Relaxed structures from a DFT study of the reaction O-Mo(NMe2)3* → O-MoH(NMe2)2* + MeN=CH2 (β-hydride elimination; following O-H* + Mo(NMe2)4 → O-Mo(NMe2)3* + HNMe2; the grafted Mo is bonded to one O of the surface) on α-cristobalite SiO2(101) with 4.9 single silanols per nm²

They can include metastable forms and reference structures, such as a clean host or a free molecule. Learned potentials proposed many of the starting structures, and made any amorphous part.

A slab (C6H33MoN3O64Si32), relaxed in r2SCAN+rVV10 with the first 40 atoms held:
139
Lattice="12.8567 0 0 -2.0524 12.6918 0 0 0 25" pbc="T T F"
H 7.08 2.814 6
H 3.353 5.987 6
H -0.375 9.16 6
H 8.755 12.333 6
H 1.73 0.184 6.474
H 10.859 3.357 6.474
H 7.132 6.53 6.474
H 3.405 9.703 6.474
O 5.86 1.102 7.332
O 2.133 4.275 7.332
O 11.262 7.448 7.332
O 7.535 10.621 7.332
Si 6.589 2.542 7.355
Si 2.862 5.715 7.355
Si -0.866 8.888 7.355
Si 8.264 12.061 7.355
Si 2.254 0.294 7.843
O 9.266 0.518 7.774
Si 11.383 3.467 7.843
O 5.539 3.691 7.774
Si 7.656 6.64 7.843
O 1.812 6.864 7.774
Si 3.929 9.813 7.843
O 10.942 10.037 7.774
O 0 2.816 7.898
O 9.129 5.989 7.898
O 5.402 9.162 7.898
O 1.675 12.335 7.898
Si 5.232 0.017 8.345
O 2.383 1.84 8.29
Si 1.505 3.19 8.345
O 11.512 5.013 8.29
Si 10.634 6.363 8.345
O 7.785 8.186 8.29
Si 6.907 9.536 8.345
O 4.058 11.358 8.29
O 7.806 2.577 8.414
O 4.078 5.75 8.414
O 0.351 8.923 8.414
O 9.48 12.096 8.414
Si 10.776 11.239 8.849
Si 9.109 1.72 8.853
O 10.408 2.678 8.864
Si 5.376 4.891 8.859
O 6.681 5.845 8.864
Si 1.649 8.065 8.854
O 2.954 9.017 8.864
O -0.774 12.19 8.866
O 5.234 0.644 9.839
O 1.523 3.858 9.805
O 10.666 7.003 9.824
O 6.951 10.162 9.827
O 10.538 10.67 10.341
O 8.945 1.153 10.357
O 5.184 4.335 10.368
O 1.447 7.491 10.352
O 0.134 2.132 11.21
Si 0.873 3.576 11.245
O 9.201 5.329 11.22
O 5.487 8.486 11.231
O 1.764 11.652 11.246
Si 4.602 0.377 11.305
Si 9.991 6.742 11.259
Si 6.273 9.905 11.26
O -0.183 4.748 11.599
O 8.97 7.944 11.599
O 5.258 11.117 11.575
O 3.59 1.574 11.701
Si 9.419 1.364 11.893
Si 5.652 4.522 11.911
Si 1.916 7.686 11.891
Si 11.057 10.848 11.862
O -0.339 10.194 12.02
O 7.134 3.927 12.143
O 3.394 7.082 12.119
O 10.899 0.778 12.157
O 9.513 2.929 12.282
O 2.054 3.634 12.337
O 5.761 6.085 12.317
O 2.023 9.239 12.306
O -1.665 12.404 12.275
O 5.785 0.373 12.413
Si 12.459 1.121 12.37
Si 8.68 4.305 12.371
O 11.142 6.749 12.396
Si 4.933 7.469 12.373
O 7.423 9.918 12.399
Si 1.186 10.624 12.366
Si -0.395 5.876 12.743
Si 8.749 9.063 12.749
Si 5.074 12.225 12.746
O 8.369 0.566 12.824
Si 3.328 2.743 12.797
O 0.876 6.87 12.831
O 10.015 10.067 12.832
O 4.627 3.714 12.868
O -0.125 1.838 13.811
O 8.908 5.018 13.825
O 5.117 8.203 13.826
O 1.333 11.333 13.789
H 0.814 1.889 14.067
H 4.859 10.502 14.122
O 2.831 2.171 14.221
H 9.816 4.975 14.158
O -0.736 5.151 14.164
H 8.71 7.408 14.25
H 6.016 8.198 14.179
O 8.449 8.333 14.175
O 4.941 11.463 14.176
H -0.398 4.255 14.284
H 3.218 1.462 14.806
H 10.397 11.521 15.044
H 11.248 9.254 15.061
H 5.589 0.032 15.576
Mo 1.166 11.411 15.706
H 0.517 0.121 15.831
H 5.347 1.76 15.828
C -1.829 11.768 15.907
H -0.138 8.871 15.983
C -1.028 9.502 15.956
N -0.652 10.917 15.959
H 3.799 10.171 16.083
C 5.101 0.767 16.226
N 3.65 0.551 16.251
H 11.209 9.265 16.831
H 10.417 11.635 16.81
H 3.159 2.449 17.03
H 3.35 8.709 16.973
C 3.322 9.806 16.993
N 1.956 10.291 17.069
H 5.538 0.681 17.229
C 2.998 1.386 17.249
H 1.926 1.194 17.25
H 3.917 10.141 17.854
H 3.392 1.185 18.254
C 1.326 9.913 18.326
H 1.301 8.82 18.435
H 0.306 10.291 18.371
H 1.883 10.314 19.183

A slab (C4H28MoN2O64Si32), relaxed in r2SCAN+rVV10 with the first 40 atoms held:
131
Lattice="12.8567 0 0 -2.0524 12.6918 0 0 0 25" pbc="T T F"
H 7.08 2.814 6
H 3.353 5.987 6
H -0.375 9.16 6
H 8.755 12.333 6
H 1.73 0.184 6.474
H 10.859 3.357 6.474
H 7.132 6.53 6.474
H 3.405 9.703 6.474
O 5.86 1.102 7.332
O 2.133 4.275 7.332
O 11.262 7.448 7.332
O 7.535 10.621 7.332
Si 6.589 2.542 7.355
Si 2.862 5.715 7.355
Si -0.866 8.888 7.355
Si 8.264 12.061 7.355
Si 2.254 0.294 7.843
O 9.266 0.518 7.774
Si 11.383 3.467 7.843
O 5.539 3.691 7.774
Si 7.656 6.64 7.843
O 1.812 6.864 7.774
Si 3.929 9.813 7.843
O 10.942 10.037 7.774
O 0 2.816 7.898
O 9.129 5.989 7.898
O 5.402 9.162 7.898
O 1.675 12.335 7.898
Si 5.232 0.017 8.345
O 2.383 1.84 8.29
Si 1.505 3.19 8.345
O 11.512 5.013 8.29
Si 10.634 6.363 8.345
O 7.785 8.186 8.29
Si 6.907 9.536 8.345
O 4.058 11.358 8.29
O 7.806 2.577 8.414
O 4.078 5.75 8.414
O 0.351 8.923 8.414
O 9.48 12.096 8.414
Si 10.775 11.237 8.85
Si 9.108 1.721 8.852
O 10.408 2.678 8.863
Si 5.377 4.892 8.854
O 6.68 5.847 8.864
Si 1.65 8.066 8.855
O 2.955 9.018 8.864
O -0.775 12.189 8.866
O 5.253 0.633 9.837
O 1.531 3.836 9.822
O 10.676 7.008 9.82
O 6.921 10.168 9.828
O 10.528 10.664 10.339
O 8.942 1.159 10.357
O 5.183 4.319 10.354
O 1.452 7.506 10.359
O 0.127 2.12 11.221
O 9.197 5.333 11.196
Si 9.99 6.743 11.247
Si 4.609 0.372 11.294
Si 0.876 3.557 11.264
O 5.472 8.512 11.263
Si 6.262 9.929 11.278
O 1.768 11.651 11.268
O 3.592 1.585 11.634
O -0.168 4.738 11.62
O 8.968 7.945 11.577
O 5.26 11.142 11.626
Si 9.418 1.38 11.891
Si 5.66 4.52 11.89
Si 1.917 7.699 11.899
Si 11.055 10.829 11.859
O -0.336 10.186 11.999
O 7.14 3.921 12.124
O 3.39 7.079 12.13
O 10.889 0.769 12.152
O 9.534 2.947 12.269
O 5.767 6.085 12.275
O 2.027 9.247 12.335
O -1.673 12.386 12.278
O 5.773 0.399 12.415
Si 12.448 1.101 12.37
O 2.038 3.585 12.388
Si 8.682 4.313 12.353
O 11.139 6.741 12.387
Si 4.932 7.463 12.381
O 7.436 9.93 12.392
Si 1.177 10.63 12.391
Si -0.396 5.881 12.746
Si 8.746 9.053 12.737
O 8.361 0.615 12.833
Si 3.355 2.719 12.762
O 4.625 3.72 12.843
O 0.871 6.879 12.829
O 10.025 10.043 12.839
Si 5.07 12.271 12.782
O -0.151 1.802 13.824
O 8.898 5.045 13.8
O 1.288 11.348 13.818
O 5.11 8.134 13.857
H 0.779 1.844 14.096
O 8.431 8.3 14.149
O 2.967 2.038 14.19
H 9.795 4.989 14.158
O -0.739 5.184 14.18
H 8.653 7.361 14.197
H 6.019 8.22 14.175
O 4.969 11.586 14.244
H -0.388 4.3 14.333
H 4.599 10.699 14.284
H 3.411 1.223 14.462
H 10.414 11.615 14.922
H 2.637 7.651 15.235
H -1.025 12.56 15.417
H 0.894 7.842 15.52
H 10.359 9.155 15.627
Mo 0.857 10.872 15.676
C -1.714 11.759 15.725
C 1.884 8.05 15.925
H 4.161 9.321 15.924
N -0.959 10.534 15.982
N 2.059 9.481 16.103
C 11.094 9.407 16.398
C 3.411 9.82 16.547
H 3.568 10.901 16.51
H -1.121 8.547 16.582
H 10.63 12.107 16.627
H 1.995 7.526 16.882
H 1.159 11.795 17.087
H 10.549 9.646 17.319
H 3.563 9.5 17.584

A slab (C4H28MoN2O64Si32), relaxed in r2SCAN+rVV10 with the first 40 atoms held:
131
Lattice="12.8567 0 0 -2.0524 12.6918 0 0 0 25" pbc="T T F"
H 7.08 2.814 6
H 3.353 5.987 6
H -0.375 9.16 6
H 8.755 12.333 6
H 1.73 0.184 6.474
H 10.859 3.357 6.474
H 7.132 6.53 6.474
H 3.405 9.703 6.474
O 5.86 1.102 7.332
O 2.133 4.275 7.332
O 11.262 7.448 7.332
O 7.535 10.621 7.332
Si 6.589 2.542 7.355
Si 2.862 5.715 7.355
Si -0.866 8.888 7.355
Si 8.264 12.061 7.355
Si 2.254 0.294 7.843
O 9.266 0.518 7.774
Si 11.383 3.467 7.843
O 5.539 3.691 7.774
Si 7.656 6.64 7.843
O 1.812 6.864 7.774
Si 3.929 9.813 7.843
O 10.942 10.037 7.774
O 0 2.816 7.898
O 9.129 5.989 7.898
O 5.402 9.162 7.898
O 1.675 12.335 7.898
Si 5.232 0.017 8.345
O 2.383 1.84 8.29
Si 1.505 3.19 8.345
O 11.512 5.013 8.29
Si 10.634 6.363 8.345
O 7.785 8.186 8.29
Si 6.907 9.536 8.345
O 4.058 11.358 8.29
O 7.806 2.577 8.414
O 4.078 5.75 8.414
O 0.351 8.923 8.414
O 9.48 12.096 8.414
Si 9.105 1.719 8.855
O 10.407 2.675 8.864
Si 5.378 4.891 8.854
O 6.68 5.847 8.864
Si 1.65 8.066 8.855
O 2.954 9.018 8.864
Si 10.778 11.238 8.851
O -0.776 12.193 8.865
O 5.265 0.683 9.809
O 1.526 3.819 9.831
O 10.663 6.999 9.825
O 6.908 10.177 9.829
O 10.564 10.662 10.345
O 8.923 1.146 10.356
O 5.187 4.316 10.352
O 1.455 7.5 10.356
Si 4.583 0.402 11.238
O 9.206 5.327 11.234
O 1.772 11.665 11.154
O 0.067 2.156 11.252
Si 0.859 3.569 11.274
Si 9.99 6.746 11.263
O 5.498 8.491 11.257
Si 6.267 9.917 11.284
O 3.546 1.593 11.582
O -0.15 4.783 11.615
O 8.969 7.949 11.598
O 5.236 11.103 11.666
Si 9.391 1.349 11.895
Si 5.657 4.51 11.89
Si 1.932 7.71 11.891
Si 11.073 10.854 11.87
O 7.135 3.911 12.135
O 3.403 7.092 12.126
O -0.305 10.246 12.056
O 10.86 0.739 12.154
O 9.509 2.914 12.279
O 5.765 6.07 12.286
O 2.051 9.269 12.285
Si 1.234 10.669 12.33
O -1.674 12.417 12.264
O 5.751 0.452 12.357
Si 12.411 1.107 12.385
O 2.017 3.576 12.408
Si 8.679 4.295 12.375
O 11.146 6.765 12.395
Si 4.948 7.459 12.389
O 7.447 9.947 12.391
Si 3.34 2.706 12.742
Si 8.76 9.073 12.749
O 8.333 0.565 12.837
O 4.613 3.701 12.827
Si -0.382 5.914 12.753
O 0.882 6.917 12.839
O 10.043 10.057 12.835
Si 4.998 12.274 12.758
O 1.493 11.441 13.709
O 8.9 4.994 13.834
O -0.205 1.777 13.854
O 5.148 8.139 13.852
H 0.707 1.736 14.175
O 3.021 1.964 14.158
H 9.804 4.952 14.176
O -0.727 5.203 14.179
H 6.043 8.123 14.216
O 8.43 8.348 14.169
O 4.628 11.646 14.221
H 3.408 1.085 14.273
H -0.338 4.339 14.348
H 8.74 7.443 14.283
H 4.885 10.74 14.434
H 5.867 0.976 15.352
H -0.46 8.866 15.369
Mo 2.292 11.116 15.459
H 1.203 8.399 15.811
H 3.421 9.879 15.84
H -1.219 11.135 15.82
C 0.34 8.991 16.114
N 0.715 10.393 16.236
C 5.557 0.988 16.395
H 4.943 1.881 16.565
C -0.437 11.213 16.589
H -0.144 12.26 16.679
N 2.749 12.477 16.717
H 6.452 1.066 17.024
H -0.033 8.596 17.068
H -0.877 10.89 17.541
C 2.331 12.485 18.117
H 3.767 0.675 18.333
H 1.766 11.585 18.348
H 3.208 12.525 18.771

A slab (C4H28MoN2O64Si32), relaxed in r2SCAN+rVV10 with the first 40 atoms held:
131
Lattice="12.8567 0 0 -2.0524 12.6918 0 0 0 25" pbc="T T F"
H 7.08 2.814 6
H 3.353 5.987 6
H -0.375 9.16 6
H 8.755 12.333 6
H 1.73 0.184 6.474
H 10.859 3.357 6.474
H 7.132 6.53 6.474
H 3.405 9.703 6.474
O 5.86 1.102 7.332
O 2.133 4.275 7.332
O 11.262 7.448 7.332
O 7.535 10.621 7.332
Si 6.589 2.542 7.355
Si 2.862 5.715 7.355
Si -0.866 8.888 7.355
Si 8.264 12.061 7.355
Si 2.254 0.294 7.843
O 9.266 0.518 7.774
Si 11.383 3.467 7.843
O 5.539 3.691 7.774
Si 7.656 6.64 7.843
O 1.812 6.864 7.774
Si 3.929 9.813 7.843
O 10.942 10.037 7.774
O 0 2.816 7.898
O 9.129 5.989 7.898
O 5.402 9.162 7.898
O 1.675 12.335 7.898
Si 5.232 0.017 8.345
O 2.383 1.84 8.29
Si 1.505 3.19 8.345
O 11.512 5.013 8.29
Si 10.634 6.363 8.345
O 7.785 8.186 8.29
Si 6.907 9.536 8.345
O 4.058 11.358 8.29
O 7.806 2.577 8.414
O 4.078 5.75 8.414
O 0.351 8.923 8.414
O 9.48 12.096 8.414
Si 9.106 1.719 8.854
O 10.408 2.675 8.864
Si 5.378 4.892 8.853
O 6.68 5.848 8.864
Si 1.65 8.065 8.852
O 2.954 9.018 8.864
Si 10.78 11.238 8.853
O -0.776 12.194 8.864
O 5.25 0.674 9.814
O 1.529 3.826 9.828
O 10.663 7.003 9.824
O 6.909 10.175 9.829
O 1.451 7.485 10.348
O 10.579 10.662 10.349
O 8.925 1.151 10.358
O 5.19 4.318 10.352
O 0.07 2.164 11.245
O 9.195 5.344 11.231
O 1.76 11.691 11.222
Si 4.575 0.424 11.254
Si 0.858 3.58 11.268
Si 9.985 6.759 11.26
O 5.471 8.521 11.271
Si 6.257 9.937 11.283
O 3.551 1.628 11.588
O -0.158 4.791 11.601
O 8.968 7.967 11.59
O 5.242 11.142 11.644
Si 9.396 1.365 11.894
Si 5.66 4.528 11.888
Si 1.928 7.706 11.88
Si 11.08 10.86 11.879
O 7.133 3.924 12.141
O 3.395 7.081 12.124
O -0.303 10.253 12.09
O 10.864 0.756 12.158
O 9.512 2.932 12.27
O 5.773 6.093 12.267
O 2.053 9.264 12.26
O -1.673 12.427 12.261
O 5.754 0.489 12.361
Si 12.417 1.118 12.382
O 2.01 3.598 12.406
Si 8.678 4.309 12.373
O 11.139 6.771 12.395
Si 4.936 7.468 12.389
O 7.434 9.959 12.394
Si 1.241 10.664 12.38
Si 3.339 2.739 12.747
Si -0.388 5.916 12.744
Si 8.752 9.087 12.744
Si 4.998 12.303 12.746
O 8.338 0.587 12.841
O 4.61 3.736 12.833
O 0.875 6.922 12.836
O 10.032 10.072 12.833
O -0.193 1.798 13.846
O 8.903 5.007 13.833
O 1.493 11.35 13.799
O 5.119 8.126 13.865
H 0.717 1.746 14.169
O 3.004 2.027 14.171
H 9.808 4.964 14.172
O -0.722 5.196 14.169
H 6.015 8.128 14.224
O 8.421 8.351 14.16
O 4.618 11.662 14.197
H -0.361 4.313 14.309
H 8.728 7.443 14.263
H 3.503 1.242 14.438
H 4.94 10.792 14.459
H 1.913 8.777 15.053
Mo 2.377 11.128 15.546
H 0.238 8.531 15.58
H 6.545 0.634 15.772
H 5.452 2.043 15.784
C 1.25 8.755 15.936
H 3.82 10.439 16.211
N 4.556 0.19 16.308
C 5.706 1.098 16.281
H 1.605 7.936 16.57
N 1.299 10.041 16.627
H 3.259 1.812 16.743
H 2.566 0.194 16.989
C 3.472 0.792 17.085
H 6.011 1.339 17.306
H -0.397 9.838 17.843
C 0.675 10.05 17.93
H 3.749 0.85 18.145
H 0.806 11.023 18.397
H 1.118 9.284 18.577

A slab (C4H28MoN2O64Si32), relaxed in r2SCAN+rVV10 with the first 40 atoms held:
131
Lattice="12.8567 0 0 -2.0524 12.6918 0 0 0 25" pbc="T T F"
H 7.08 2.814 6
H 3.353 5.987 6
H -0.375 9.16 6
H 8.755 12.333 6
H 1.73 0.184 6.474
H 10.859 3.357 6.474
H 7.132 6.53 6.474
H 3.405 9.703 6.474
O 5.86 1.102 7.332
O 2.133 4.275 7.332
O 11.262 7.448 7.332
O 7.535 10.621 7.332
Si 6.589 2.542 7.355
Si 2.862 5.715 7.355
Si -0.866 8.888 7.355
Si 8.264 12.061 7.355
Si 2.254 0.294 7.843
O 9.266 0.518 7.774
Si 11.383 3.467 7.843
O 5.539 3.691 7.774
Si 7.656 6.64 7.843
O 1.812 6.864 7.774
Si 3.929 9.813 7.843
O 10.942 10.037 7.774
O 0 2.816 7.898
O 9.129 5.989 7.898
O 5.402 9.162 7.898
O 1.675 12.335 7.898
Si 5.232 0.017 8.345
O 2.383 1.84 8.29
Si 1.505 3.19 8.345
O 11.512 5.013 8.29
Si 10.634 6.363 8.345
O 7.785 8.186 8.29
Si 6.907 9.536 8.345
O 4.058 11.358 8.29
O 7.806 2.577 8.414
O 4.078 5.75 8.414
O 0.351 8.923 8.414
O 9.48 12.096 8.414
Si 9.106 1.719 8.854
O 10.407 2.676 8.864
Si 5.378 4.892 8.854
O 6.68 5.848 8.864
Si 1.651 8.066 8.855
O 2.954 9.02 8.863
Si 10.778 11.237 8.853
O -0.776 12.192 8.864
O 5.237 0.662 9.825
O 1.52 3.837 9.819
O 10.653 7.002 9.825
O 6.936 10.182 9.82
O 10.567 10.662 10.347
O 8.925 1.147 10.356
O 5.19 4.324 10.357
O 1.467 7.503 10.36
O 0.062 2.175 11.24
O 9.188 5.347 11.245
O 5.462 8.52 11.221
O 1.729 11.699 11.238
Si 4.565 0.423 11.272
Si 0.845 3.594 11.257
Si 9.976 6.763 11.264
Si 6.251 9.936 11.251
O 3.564 1.64 11.622
O -0.175 4.805 11.582
O 8.958 7.973 11.593
O 5.229 11.143 11.573
Si 9.389 1.359 11.895
Si 5.651 4.538 11.896
Si 1.918 7.723 11.902
Si 11.056 10.868 11.879
O -0.333 10.245 12.095
O 10.862 0.763 12.164
O 7.122 3.937 12.161
O 3.394 7.123 12.17
O -1.681 12.434 12.25
O 9.491 2.925 12.273
O 5.764 6.107 12.266
O 2.029 9.282 12.297
O 5.747 0.447 12.383
Si 12.417 1.129 12.383
O 2.006 3.629 12.379
Si 8.672 4.309 12.387
O 11.131 6.782 12.398
Si 4.946 7.492 12.37
O 7.402 9.957 12.388
Si 1.2 10.673 12.391
Si -0.4 5.918 12.74
Si 8.728 9.097 12.738
Si 5.006 12.263 12.72
O 8.331 0.563 12.831
Si 3.32 2.766 12.766
O 4.6 3.758 12.846
O 0.868 6.918 12.837
O 9.998 10.089 12.831
O -0.184 1.81 13.842
O 8.909 4.994 13.849
O 5.21 8.199 13.823
O 1.442 11.383 13.804
H 6.134 8.178 14.116
O 4.698 11.511 14.142
H 0.727 1.758 14.167
O 2.927 2.107 14.189
H 9.82 4.96 14.173
O -0.743 5.179 14.152
O 8.359 8.37 14.152
H 4.956 10.583 14.198
H -0.369 4.302 14.295
H 8.748 7.504 14.319
H 3.495 1.455 14.648
H 6.449 0.926 15.23
H 5.512 2.431 15.374
H 2.676 9.122 15.504
Mo 2.287 11.529 15.54
C 5.751 1.474 15.857
N 4.544 0.678 16.105
H 4.266 8.811 16.202
C 3.275 9.218 16.429
H 0.859 11.339 16.407
H 6.254 1.706 16.805
H 3.513 2.412 16.772
N 3.335 10.608 16.832
C 3.698 1.376 17.08
H 2.75 0.856 17.189
H 2.789 8.598 17.19
H 5.112 10.574 17.943
C 4.066 10.892 18.037
H 4.199 1.407 18.056
H 4.04 11.961 18.238
H 3.629 10.361 18.891

A slab (C4H28MoN2O64Si32), relaxed in r2SCAN+rVV10 with the first 40 atoms held:
131
Lattice="12.8567 0 0 -2.0524 12.6918 0 0 0 25" pbc="T T F"
H 7.08 2.814 6
H 3.353 5.987 6
H -0.375 9.16 6
H 8.755 12.333 6
H 1.73 0.184 6.474
H 10.859 3.357 6.474
H 7.132 6.53 6.474
H 3.405 9.703 6.474
O 5.86 1.102 7.332
O 2.133 4.275 7.332
O 11.262 7.448 7.332
O 7.535 10.621 7.332
Si 6.589 2.542 7.355
Si 2.862 5.715 7.355
Si -0.866 8.888 7.355
Si 8.264 12.061 7.355
Si 2.254 0.294 7.843
O 9.266 0.518 7.774
Si 11.383 3.467 7.843
O 5.539 3.691 7.774
Si 7.656 6.64 7.843
O 1.812 6.864 7.774
Si 3.929 9.813 7.843
O 10.942 10.037 7.774
O 0 2.816 7.898
O 9.129 5.989 7.898
O 5.402 9.162 7.898
O 1.675 12.335 7.898
Si 5.232 0.017 8.345
O 2.383 1.84 8.29
Si 1.505 3.19 8.345
O 11.512 5.013 8.29
Si 10.634 6.363 8.345
O 7.785 8.186 8.29
Si 6.907 9.536 8.345
O 4.058 11.358 8.29
O 7.806 2.577 8.414
O 4.078 5.75 8.414
O 0.351 8.923 8.414
O 9.48 12.096 8.414
Si 5.381 4.895 8.848
Si 10.774 11.239 8.847
Si 9.104 1.719 8.851
O 10.409 2.671 8.865
O 6.681 5.851 8.862
Si 1.649 8.064 8.854
O 2.952 9.019 8.864
O -0.773 12.186 8.868
O 5.231 0.627 9.847
O 1.541 3.793 9.841
O 10.69 7.009 9.819
O 6.95 10.177 9.823
O 8.892 1.151 10.346
O 5.215 4.326 10.347
O 10.507 10.679 10.338
O 1.456 7.484 10.351
O 9.316 5.246 11.185
O 5.496 8.487 11.199
Si 4.63 0.371 11.328
O 0.169 2.068 11.282
Si 0.927 3.502 11.303
Si 10.044 6.69 11.254
Si 6.294 9.894 11.263
O 1.782 11.649 11.305
O 8.971 7.841 11.61
O 5.283 11.089 11.634
O 3.631 1.573 11.738
O -0.123 4.684 11.651
Si 9.432 1.31 11.863
Si 5.732 4.541 11.867
Si 1.952 7.657 11.884
O -0.33 10.132 11.916
Si 11.055 10.783 11.851
O 10.903 0.663 11.997
O 7.205 3.92 12.085
O 3.435 7.055 12.083
O 9.572 2.864 12.292
Si 8.756 4.253 12.344
O 5.851 6.107 12.254
Si 4.972 7.457 12.34
O 2.046 9.213 12.309
Si 1.167 10.569 12.345
O 5.823 0.363 12.419
Si 12.428 1.028 12.376
O 2.088 3.545 12.422
O 11.204 6.718 12.38
O 7.461 9.861 12.384
O -1.663 12.318 12.358
Si 8.764 8.978 12.742
O 8.41 0.534 12.84
Si 3.448 2.758 12.84
O 4.694 3.783 12.827
Si -0.344 5.843 12.758
O 0.931 6.834 12.835
O 10.052 9.954 12.817
Si 5.1 12.212 12.79
O 12.549 1.724 13.842
O 8.968 4.991 13.789
O 5.137 8.169 13.801
O 1.198 11.204 13.823
H 9.87 4.945 14.139
O -0.707 5.162 14.196
H 8.675 7.321 14.23
H 6.034 8.183 14.159
O 8.456 8.26 14.174
H 4.766 10.565 14.242
O 4.953 11.51 14.245
O 3.37 2.227 14.359
H -0.328 4.292 14.366
H 0.267 1.27 14.488
H 2.703 1.55 14.614
H 10.194 11.885 15.344
H 1.351 0.514 15.378
H 9.935 10.129 15.446
Mo 0.44 11.916 15.411
H 4.882 0.313 15.578
H -1.071 8.678 15.802
C 10.43 10.987 15.91
N -0.981 10.784 15.974
C -0.683 9.447 16.481
H 0.396 9.311 16.577
C 4.786 0.155 16.658
H 10.025 11.099 16.924
H 3.538 12.173 16.968
N 1.426 12.282 16.977
H 4.914 1.126 17.145
H -1.147 9.289 17.463
C 1.178 12.073 18.386
H 0.194 11.63 18.527
H 1.938 11.41 18.815
H 3.27 0.334 18.925
